Relaxed structures from a DFT study of the reaction N-H* + HfCl4 → N-HfCl3* + HCl (first ligand exchange) on Si(100)-(2×1), with one NH2 and one H on each dimer, and every NH2 on the same side of the row

They can include metastable forms and reference structures, such as a clean host or a free molecule. Learned potentials proposed many of the starting structures, and made any amorphous part.

A slab (H28N4Si56), relaxed in r2SCAN+rVV10 with the first 32 atoms held:
88
Lattice="10.8715 0 0 0 10.8715 0 0 0 27.5" pbc="T T F"
H 0.806 0.806 6.005
H 6.239 0.804 6
H 1.912 1.912 6.005
H 7.35 1.914 6
H 3.524 3.524 6.005
H 8.957 3.522 6
H 4.63 4.63 6.005
H 10.068 4.632 6
H 0.804 6.239 6
H 6.242 6.242 6.005
H 7.348 7.348 6.005
H 1.914 7.35 6
H 3.522 8.957 6
H 8.959 8.959 6.005
H 4.632 10.068 6
H 10.066 10.066 6.005
Si 0 0 6.928
Si 5.436 0 6.928
Si 2.718 2.718 6.928
Si 8.154 2.718 6.928
Si 0 5.436 6.928
Si 5.436 5.436 6.928
Si 2.718 8.154 6.928
Si 8.154 8.154 6.928
Si 4.077 1.359 8.287
Si 9.513 1.359 8.287
Si 1.359 4.077 8.287
Si 6.795 4.077 8.287
Si 4.077 6.795 8.287
Si 9.513 6.795 8.287
Si 1.359 9.513 8.287
Si 6.795 9.513 8.287
Si 8.13 0.023 9.644
Si 5.458 2.696 9.643
Si 10.848 2.741 9.644
Si 8.176 5.413 9.643
Si 2.695 5.459 9.644
Si 0.022 8.131 9.643
Si 5.413 8.177 9.644
Si 2.74 10.849 9.643
Si 1.359 1.36 10.919
Si 4.077 4.077 10.919
Si 6.795 6.795 10.919
Si 9.513 9.513 10.919
Si 6.793 1.359 11.082
Si 9.512 4.077 11.082
Si 1.358 6.795 11.082
Si 4.076 9.513 11.082
Si 2.721 2.715 12.237
Si 5.439 5.433 12.237
Si 8.157 8.151 12.237
Si 0.004 10.869 12.237
Si 8.159 2.712 12.48
Si 0.005 5.43 12.48
Si 2.723 8.148 12.48
Si 5.441 10.866 12.48
Si 9.605 1.295 13.727
Si 4.007 1.428 13.725
Si 1.451 4.013 13.728
Si 6.725 4.146 13.725
Si 4.169 6.731 13.728
Si 9.443 6.863 13.724
Si 6.887 9.449 13.728
Si 1.29 9.581 13.724
Si 2.209 0.507 14.937
Si 4.927 3.225 14.937
Si 7.645 5.943 14.938
Si 10.362 8.661 14.937
Si 0.522 2.237 14.97
Si 3.241 4.955 14.969
Si 5.958 7.674 14.97
Si 8.676 10.391 14.969
H 2.588 0.129 16.337
H 5.306 2.846 16.337
H 8.024 5.564 16.337
H 10.742 8.282 16.337
N 8.368 0.015 16.613
N 0.215 2.731 16.614
N 2.934 5.449 16.614
N 5.65 8.169 16.613
H 7.867 0.886 16.729
H 10.582 3.6 16.732
H 2.421 6.314 16.731
H 5.146 9.038 16.728
H 10.678 2.029 17.218
H 2.532 4.744 17.219
H 5.237 7.467 17.216
H 7.955 10.186 17.217

A slab (Cl4H28HfN4Si56), relaxed in r2SCAN+rVV10 with the first 32 atoms held:
93
Lattice="10.8715 0 0 0 10.8715 0 0 0 27.5" pbc="T T F"
H 0.806 0.806 6.005
H 6.239 0.804 6
H 1.912 1.912 6.005
H 7.35 1.914 6
H 3.524 3.524 6.005
H 8.957 3.522 6
H 4.63 4.63 6.005
H 10.068 4.632 6
H 0.804 6.239 6
H 6.242 6.242 6.005
H 7.348 7.348 6.005
H 1.914 7.35 6
H 3.522 8.957 6
H 8.959 8.959 6.005
H 4.632 10.068 6
H 10.066 10.066 6.005
Si 0 0 6.928
Si 5.436 0 6.928
Si 2.718 2.718 6.928
Si 8.154 2.718 6.928
Si 0 5.436 6.928
Si 5.436 5.436 6.928
Si 2.718 8.154 6.928
Si 8.154 8.154 6.928
Si 4.077 1.359 8.287
Si 9.513 1.359 8.287
Si 1.359 4.077 8.287
Si 6.795 4.077 8.287
Si 4.077 6.795 8.287
Si 9.513 6.795 8.287
Si 1.359 9.513 8.287
Si 6.795 9.513 8.287
Si 8.133 0.028 9.641
Si 5.458 2.699 9.646
Si 10.845 2.739 9.643
Si 8.175 5.41 9.645
Si 2.697 5.458 9.641
Si 0.024 8.13 9.643
Si 5.413 8.175 9.64
Si 2.739 10.85 9.645
Si 1.354 1.361 10.922
Si 4.08 4.086 10.923
Si 6.786 6.789 10.918
Si 9.516 9.519 10.915
Si 6.807 1.37 11.082
Si 9.506 4.066 11.086
Si 1.356 6.785 11.079
Si 4.08 9.512 11.077
Si 2.713 2.728 12.23
Si 8.154 8.153 12.214
Si 0.003 10.868 12.25
Si 5.442 5.432 12.256
Si 5.451 0.005 12.463
Si 8.153 2.721 12.513
Si -0.001 5.415 12.477
Si 2.729 8.137 12.467
Si 4.016 1.44 13.69
Si 1.44 4.006 13.745
Si 4.156 6.731 13.736
Si 9.429 6.856 13.69
Si 6.878 9.442 13.709
Si 1.303 9.56 13.713
Si 9.591 1.28 13.761
Si 6.721 4.155 13.769
Si 2.265 0.466 14.911
Si 0.557 2.159 14.939
Si 4.905 3.221 14.944
Si 7.642 5.976 14.947
Si 10.396 8.605 14.919
Si 8.704 10.316 14.939
Si 3.235 4.95 14.986
Si 5.95 7.685 14.972
H 2.684 0.129 16.304
H 10.741 8.173 16.304
H 5.191 2.824 16.353
H 8.039 5.693 16.355
N 2.981 5.405 16.635
N 5.709 8.202 16.613
H 7.361 0.202 16.72
N 0.204 2.505 16.677
Cl 8.066 2.838 16.744
N 8.302 10.689 16.66
H 10.764 3.466 16.803
H 5.093 8.99 16.772
H 2.375 6.174 16.88
H 1.054 2.412 17.231
H 8.266 9.822 17.197
H 5.501 7.483 17.294
H 3.022 4.725 17.378
Hf 9.456 1.379 18.073
Cl 0.254 10.552 18.051
Cl 7.868 0.557 19.614
Cl 10.355 2.933 19.619

A slab (Cl4H28HfN4Si56), relaxed in r2SCAN+rVV10 with the first 32 atoms held:
93
Lattice="10.8715 0 0 0 10.8715 0 0 0 27.5" pbc="T T F"
H 0.806 0.806 6.006
H 6.239 0.804 6
H 1.912 1.912 6.006
H 7.35 1.914 6
H 3.524 3.524 6.006
H 8.957 3.522 6
H 4.63 4.63 6.006
H 10.068 4.632 6
H 0.804 6.239 6
H 6.242 6.242 6.006
H 7.348 7.348 6.006
H 1.914 7.35 6
H 3.522 8.957 6
H 8.959 8.959 6.006
H 4.632 10.068 6
H 10.066 10.066 6.006
Si 0 0 6.928
Si 5.436 0 6.928
Si 2.718 2.718 6.928
Si 8.154 2.718 6.928
Si 0 5.436 6.928
Si 5.436 5.436 6.928
Si 2.718 8.154 6.928
Si 8.154 8.154 6.928
Si 4.077 1.359 8.287
Si 9.513 1.359 8.287
Si 1.359 4.077 8.287
Si 6.795 4.077 8.287
Si 4.077 6.795 8.287
Si 9.513 6.795 8.287
Si 1.359 9.513 8.287
Si 6.795 9.513 8.287
Si 8.131 0.021 9.641
Si 5.457 2.697 9.645
Si 10.851 2.746 9.642
Si 8.176 5.417 9.646
Si 2.691 5.457 9.643
Si 0.022 8.129 9.646
Si 5.415 8.177 9.641
Si 2.742 10.848 9.644
Si 1.363 1.366 10.915
Si 4.072 4.079 10.922
Si 6.798 6.804 10.923
Si 9.505 9.507 10.918
Si 6.798 1.359 11.077
Si 9.525 4.089 11.082
Si 1.353 6.784 11.086
Si 4.074 9.504 11.08
Si 0.001 0 12.214
Si 5.431 5.446 12.229
Si 2.721 2.714 12.25
Si 8.161 8.149 12.256
Si 8.17 2.724 12.463
Si 0 5.439 12.513
Si 2.717 8.133 12.477
Si 5.448 10.855 12.467
Si 9.596 1.289 13.71
Si 4.021 1.407 13.714
Si 6.735 4.158 13.689
Si 4.158 6.724 13.746
Si 6.875 9.449 13.735
Si 1.275 9.574 13.69
Si 1.437 3.998 13.76
Si 9.44 6.874 13.769
Si 2.242 0.451 14.919
Si 0.551 2.162 14.939
Si 4.984 3.185 14.911
Si 3.276 4.877 14.939
Si 7.624 5.94 14.944
Si 10.36 8.694 14.947
Si 5.953 7.668 14.986
Si 8.668 10.403 14.972
H 2.587 0.019 16.304
H 5.405 2.847 16.303
H 7.91 5.541 16.353
H 10.757 8.41 16.355
N 8.425 0.048 16.613
N 5.701 8.125 16.635
N 0.149 2.536 16.66
H 10.079 2.92 16.721
N 2.921 5.224 16.677
Cl 10.785 5.555 16.746
H 7.81 0.835 16.773
H 2.607 6.184 16.802
H 5.092 8.892 16.879
H 0.114 1.67 17.197
H 3.771 5.133 17.231
H 8.218 10.201 17.295
H 5.738 7.443 17.377
Cl 2.976 2.399 18.049
Hf 1.305 4.096 18.073
Cl 10.592 3.271 19.617
Cl 2.206 5.65 19.618

A slab (H28N4Si56), relaxed in r2SCAN+rVV10 with the first 32 atoms held:
88
Lattice="10.8715 0 0 0 10.8715 0 0 0 27.5" pbc="T T F"
H 0.806 0.806 6.006
H 6.239 0.804 6
H 1.912 1.912 6.006
H 7.35 1.914 6
H 3.524 3.524 6.006
H 8.957 3.522 6
H 4.63 4.63 6.006
H 10.068 4.632 6
H 0.804 6.239 6
H 6.242 6.242 6.006
H 7.348 7.348 6.006
H 1.914 7.35 6
H 3.522 8.957 6
H 8.959 8.959 6.006
H 4.632 10.068 6
H 10.066 10.066 6.006
Si 0 0 6.928
Si 5.436 0 6.928
Si 2.718 2.718 6.928
Si 8.154 2.718 6.928
Si 0 5.436 6.928
Si 5.436 5.436 6.928
Si 2.718 8.154 6.928
Si 8.154 8.154 6.928
Si 4.077 1.359 8.287
Si 9.513 1.359 8.287
Si 1.359 4.077 8.287
Si 6.795 4.077 8.287
Si 4.077 6.795 8.287
Si 9.513 6.795 8.287
Si 1.359 9.513 8.287
Si 6.795 9.513 8.287
Si 8.131 0.024 9.644
Si 5.459 2.695 9.643
Si 10.848 2.741 9.644
Si 8.176 5.413 9.643
Si 2.695 5.459 9.644
Si 0.022 8.132 9.644
Si 5.413 8.177 9.644
Si 2.74 10.85 9.643
Si 1.359 1.359 10.919
Si 4.078 4.077 10.919
Si 6.795 6.795 10.919
Si 9.513 9.514 10.92
Si 6.795 1.36 11.083
Si 9.511 4.078 11.082
Si 1.358 6.795 11.082
Si 4.075 9.513 11.081
Si 2.722 2.715 12.236
Si 5.44 5.433 12.238
Si 8.157 8.15 12.235
Si 0.004 10.869 12.24
Si 8.16 2.713 12.484
Si 0.005 5.43 12.481
Si 2.723 8.148 12.48
Si 5.441 10.866 12.479
Si 9.607 1.297 13.732
Si 4.009 1.428 13.722
Si 1.451 4.013 13.726
Si 6.726 4.147 13.728
Si 4.168 6.731 13.726
Si 9.443 6.865 13.724
Si 6.885 9.446 13.725
Si 1.29 9.581 13.727
Si 2.213 0.507 14.937
Si 4.926 3.224 14.938
Si 7.644 5.946 14.939
Si 10.36 8.661 14.938
Si 0.527 2.237 14.972
Si 3.239 4.956 14.968
Si 5.955 7.674 14.97
Si 8.67 10.393 14.967
H 2.593 0.128 16.336
H 5.299 2.845 16.339
H 8.024 5.567 16.338
H 10.739 8.28 16.337
N 8.354 0.01 16.61
N 0.22 2.743 16.612
N 2.929 5.443 16.613
N 5.633 8.178 16.609
H 7.916 0.913 16.74
H 10.581 3.61 16.721
H 2.426 6.313 16.735
H 5.091 9.027 16.706
H 10.689 2.045 17.226
H 2.516 4.737 17.211
H 5.239 7.47 17.217
H 7.892 10.198 17.198

A slab (Cl3H27HfN4Si56), relaxed in r2SCAN+rVV10 with the first 32 atoms held:
91
Lattice="10.8715 0 0 0 10.8715 0 0 0 27.5" pbc="T T F"
H 0.806 0.806 6.005
H 6.239 0.804 6
H 1.912 1.912 6.005
H 7.35 1.914 6
H 3.524 3.524 6.005
H 8.957 3.522 6
H 4.63 4.63 6.005
H 10.068 4.632 6
H 0.804 6.239 6
H 6.242 6.242 6.005
H 7.348 7.348 6.005
H 1.914 7.35 6
H 3.522 8.957 6
H 8.959 8.959 6.005
H 4.632 10.068 6
H 10.066 10.066 6.005
Si 0 0 6.928
Si 5.436 0 6.928
Si 2.718 2.718 6.928
Si 8.154 2.718 6.928
Si 0 5.436 6.928
Si 5.436 5.436 6.928
Si 2.718 8.154 6.928
Si 8.154 8.154 6.928
Si 4.077 1.359 8.287
Si 9.513 1.359 8.287
Si 1.359 4.077 8.287
Si 6.795 4.077 8.287
Si 4.077 6.795 8.287
Si 9.513 6.795 8.287
Si 1.359 9.513 8.287
Si 6.795 9.513 8.287
Si 8.133 0.03 9.642
Si 5.457 2.702 9.647
Si 10.845 2.737 9.643
Si 8.177 5.406 9.645
Si 2.697 5.459 9.641
Si 0.024 8.13 9.643
Si 5.414 8.173 9.638
Si 2.736 10.852 9.646
Si 1.351 1.361 10.929
Si 4.079 4.088 10.927
Si 6.788 6.786 10.913
Si 9.518 9.523 10.914
Si 6.809 1.377 11.083
Si 9.508 4.059 11.087
Si 1.355 6.783 11.079
Si 4.079 9.511 11.07
Si 2.711 2.729 12.237
Si 8.158 8.15 12.203
Si 5.448 5.429 12.258
Si 0.006 10.863 12.259
Si 5.446 0.011 12.45
Si 8.159 2.719 12.526
Si 10.869 5.409 12.477
Si 2.73 8.136 12.461
Si 4.021 1.443 13.688
Si 4.153 6.729 13.729
Si 9.434 6.856 13.681
Si 6.872 9.445 13.676
Si 1.307 9.551 13.714
Si 9.58 1.255 13.779
Si 1.44 4.009 13.76
Si 6.732 4.164 13.78
Si 2.277 0.459 14.909
Si 0.56 2.148 14.94
Si 4.921 3.216 14.949
Si 7.635 6.008 14.94
Si 5.939 7.708 14.946
Si 10.391 8.602 14.906
Si 3.248 4.945 14.989
Si 8.663 10.285 14.966
H 2.712 0.127 16.296
H 10.746 8.178 16.293
H 5.214 2.814 16.356
H 8.023 5.778 16.357
N 2.998 5.4 16.642
N 5.692 8.267 16.579
N 8.274 10.664 16.615
N 0.161 2.47 16.704
H 5.103 9.083 16.695
H 10.727 3.434 16.818
Cl 8.15 3.094 16.875
H 2.351 6.133 16.893
H 7.656 9.984 17.058
H 1.002 2.332 17.261
H 5.414 7.568 17.257
H 3.101 4.729 17.387
Hf 9.335 1.14 17.638
Cl 0.417 10.677 18.083
Cl 8.523 1.182 19.815

A slab (Cl3H27HfN4Si56), relaxed in r2SCAN+rVV10 with the first 32 atoms held:
91
Lattice="10.8715 0 0 0 10.8715 0 0 0 27.5" pbc="T T F"
H 0.806 0.806 6.005
H 6.239 0.804 6
H 1.912 1.912 6.005
H 7.35 1.914 6
H 3.524 3.524 6.005
H 8.957 3.522 6
H 4.63 4.63 6.005
H 10.068 4.632 6
H 0.804 6.239 6
H 6.242 6.242 6.005
H 7.348 7.348 6.005
H 1.914 7.35 6
H 3.522 8.957 6
H 8.959 8.959 6.005
H 4.632 10.068 6
H 10.066 10.066 6.005
Si 0 0 6.928
Si 5.436 0 6.928
Si 2.718 2.718 6.928
Si 8.154 2.718 6.928
Si 0 5.436 6.928
Si 5.436 5.436 6.928
Si 2.718 8.154 6.928
Si 8.154 8.154 6.928
Si 4.077 1.359 8.287
Si 9.513 1.359 8.287
Si 1.359 4.077 8.287
Si 6.795 4.077 8.287
Si 4.077 6.795 8.287
Si 9.513 6.795 8.287
Si 1.359 9.513 8.287
Si 6.795 9.513 8.287
Si 8.131 0.023 9.646
Si 5.465 2.696 9.64
Si 10.847 2.741 9.643
Si 8.168 5.414 9.645
Si 2.695 5.46 9.643
Si 0.022 8.137 9.643
Si 5.413 8.177 9.645
Si 2.74 10.842 9.642
Si 1.353 1.349 10.912
Si 4.09 4.084 10.91
Si 6.789 6.797 10.928
Si 9.514 9.516 10.926
Si 6.795 1.36 11.086
Si 9.503 4.074 11.078
Si 1.362 6.804 11.079
Si 4.077 9.508 11.087
Si 2.753 2.688 12.198
Si 8.167 8.141 12.239
Si 10.87 0.004 12.252
Si 5.426 5.444 12.256
Si 8.151 2.718 12.492
Si 10.865 5.442 12.457
Si 2.723 8.149 12.496
Si 5.442 10.864 12.481
Si 1.439 3.979 13.627
Si 4.008 1.421 13.73
Si 6.714 4.156 13.732
Si 9.454 6.864 13.738
Si 6.877 9.43 13.714
Si 1.289 9.589 13.73
Si 9.58 1.287 13.751
Si 4.148 6.724 13.775
Si 2.2 0.521 14.944
Si 0.509 2.265 14.931
Si 3.183 4.875 14.909
Si 10.367 8.67 14.941
Si 4.936 3.207 14.955
Si 7.66 5.934 14.954
Si 5.972 7.661 14.994
Si 8.631 10.372 14.982
H 2.571 0.151 16.344
H 5.337 2.846 16.342
H 10.753 8.293 16.335
H 8.026 5.556 16.354
N 0.098 2.904 16.501
H 1.921 6.087 16.496
N 8.041 10.817 16.546
N 2.492 5.243 16.557
N 5.726 8.177 16.639
H 10.026 2.66 16.793
H 4.999 8.85 16.843
H 7.397 10.158 16.969
H 8.69 0.282 17.244
H 3.244 5.473 17.206
H 5.796 7.501 17.386
Hf 1.088 3.835 17.984
Cl 3.214 2.893 18.417
Cl 0.204 6 18.437
Cl 10.818 2.802 19.757

A slab (Cl3H27HfN4Si56), relaxed in r2SCAN+rVV10 with the first 32 atoms held:
91
Lattice="10.8715 0 0 0 10.8715 0 0 0 27.5" pbc="T T F"
H 0.806 0.806 6.006
H 6.239 0.804 6
H 1.912 1.912 6.006
H 7.35 1.914 6
H 3.524 3.524 6.006
H 8.957 3.522 6
H 4.63 4.63 6.006
H 10.068 4.632 6
H 0.804 6.239 6
H 6.242 6.242 6.006
H 7.348 7.348 6.006
H 1.914 7.35 6
H 3.522 8.957 6
H 8.959 8.959 6.006
H 4.632 10.068 6
H 10.066 10.066 6.006
Si 0 0 6.928
Si 5.436 0 6.928
Si 2.718 2.718 6.928
Si 8.154 2.718 6.928
Si 0 5.436 6.928
Si 5.436 5.436 6.928
Si 2.718 8.154 6.928
Si 8.154 8.154 6.928
Si 4.077 1.359 8.287
Si 9.513 1.359 8.287
Si 1.359 4.077 8.287
Si 6.795 4.077 8.287
Si 4.077 6.795 8.287
Si 9.513 6.795 8.287
Si 1.359 9.513 8.287
Si 6.795 9.513 8.287
Si 8.133 0.031 9.642
Si 5.458 2.703 9.648
Si 10.845 2.737 9.642
Si 8.174 5.409 9.647
Si 2.697 5.459 9.642
Si 0.026 8.131 9.644
Si 5.414 8.173 9.64
Si 2.738 10.848 9.644
Si 1.35 1.356 10.921
Si 4.082 4.092 10.928
Si 6.784 6.786 10.92
Si 9.519 9.523 10.913
Si 6.809 1.377 11.083
Si 9.504 4.06 11.085
Si 1.36 6.787 11.08
Si 4.079 9.509 11.074
Si 2.714 2.72 12.223
Si 8.158 8.152 12.204
Si 5.44 5.435 12.271
Si 0.007 10.863 12.257
Si 5.447 0.01 12.45
Si 8.157 2.72 12.526
Si 10.866 5.414 12.467
Si 2.736 8.133 12.473
Si 4.02 1.441 13.686
Si 1.43 3.996 13.73
Si 9.438 6.861 13.68
Si 6.872 9.447 13.679
Si 1.307 9.554 13.715
Si 9.583 1.257 13.774
Si 6.727 4.162 13.783
Si 4.145 6.722 13.762
Si 2.276 0.461 14.91
Si 0.56 2.151 14.939
Si 7.643 6.005 14.936
Si 10.39 8.608 14.909
Si 4.916 3.214 14.951
Si 3.206 4.909 14.984
Si 5.951 7.704 14.953
Si 8.663 10.294 14.966
H 2.719 0.126 16.294
H 10.745 8.18 16.294
H 5.212 2.81 16.357
H 8.03 5.781 16.356
N 2.706 5.147 16.638
N 5.748 8.253 16.598
N 8.277 10.692 16.61
N 0.158 2.493 16.695
H 10.715 3.457 16.787
H 2.062 5.902 16.834
H 5.048 8.963 16.773
Cl 8.143 3.115 16.907
H 7.621 10.043 17.044
H 1.013 2.403 17.242
H 3.426 5.129 17.348
H 5.705 7.555 17.327
Hf 9.347 1.158 17.639
Cl 0.426 10.687 18.061
Cl 8.547 1.177 19.822

A slab (Cl3H27HfN4Si56), relaxed in r2SCAN+rVV10 with the first 32 atoms held:
91
Lattice="10.8715 0 0 0 10.8715 0 0 0 27.5" pbc="T T F"
H 0.806 0.806 6.006
H 6.239 0.804 6
H 1.912 1.912 6.006
H 7.35 1.914 6
H 3.524 3.524 6.006
H 8.957 3.522 6
H 4.63 4.63 6.006
H 10.068 4.632 6
H 0.804 6.239 6
H 6.242 6.242 6.006
H 7.348 7.348 6.006
H 1.914 7.35 6
H 3.522 8.957 6
H 8.959 8.959 6.006
H 4.632 10.068 6
H 10.066 10.066 6.006
Si 0 0 6.928
Si 5.436 0 6.928
Si 2.718 2.718 6.928
Si 8.154 2.718 6.928
Si 0 5.436 6.928
Si 5.436 5.436 6.928
Si 2.718 8.154 6.928
Si 8.154 8.154 6.928
Si 4.077 1.359 8.287
Si 9.513 1.359 8.287
Si 1.359 4.077 8.287
Si 6.795 4.077 8.287
Si 4.077 6.795 8.287
Si 9.513 6.795 8.287
Si 1.359 9.513 8.287
Si 6.795 9.513 8.287
Si 8.132 0.023 9.643
Si 5.457 2.695 9.643
Si 10.85 2.74 9.645
Si 8.178 5.414 9.644
Si 2.694 5.461 9.643
Si 0.023 8.129 9.642
Si 5.411 8.178 9.644
Si 2.74 10.851 9.646
Si 1.361 1.362 10.926
Si 4.077 4.08 10.917
Si 6.794 6.796 10.916
Si 9.512 9.509 10.917
Si 6.793 1.358 11.08
Si 9.517 4.078 11.083
Si 1.358 6.795 11.083
Si 4.075 9.513 11.084
Si 2.719 2.729 12.241
Si 5.442 5.433 12.232
Si 8.151 8.153 12.235
Si 0.007 10.857 12.236
Si 8.158 2.714 12.475
Si 0.008 5.431 12.486
Si 2.723 8.146 12.484
Si 5.443 10.864 12.482
Si 9.588 1.273 13.713
Si 4.015 1.441 13.715
Si 1.456 4.023 13.749
Si 6.728 4.148 13.721
Si 4.17 6.726 13.722
Si 9.437 6.866 13.716
Si 6.885 9.446 13.736
Si 1.284 9.571 13.737
Si 2.224 0.509 14.921
Si 0.505 2.212 14.933
Si 4.94 3.224 14.944
Si 7.644 5.944 14.936
Si 10.355 8.647 14.95
Si 3.261 4.959 14.991
Si 5.949 7.671 14.975
Si 8.67 10.385 14.992
H 2.618 0.168 16.325
H 5.331 2.836 16.335
H 8.033 5.559 16.331
H 10.73 8.217 16.33
N 8.354 0.028 16.623
N 0.059 2.587 16.59
N 3.029 5.474 16.633
N 5.625 8.158 16.61
H 7.768 0.844 16.741
H 10.225 3.318 16.66
H 5.214 9.071 16.748
H 2.429 6.271 16.797
H 5.152 7.482 17.197
H 2.856 4.762 17.331
H 8.067 10.185 17.28
Hf 0.638 1.748 18.293
Cl 0.576 10.292 18.382
Cl 2.826 2.485 18.674
Cl 10.119 2.665 19.895
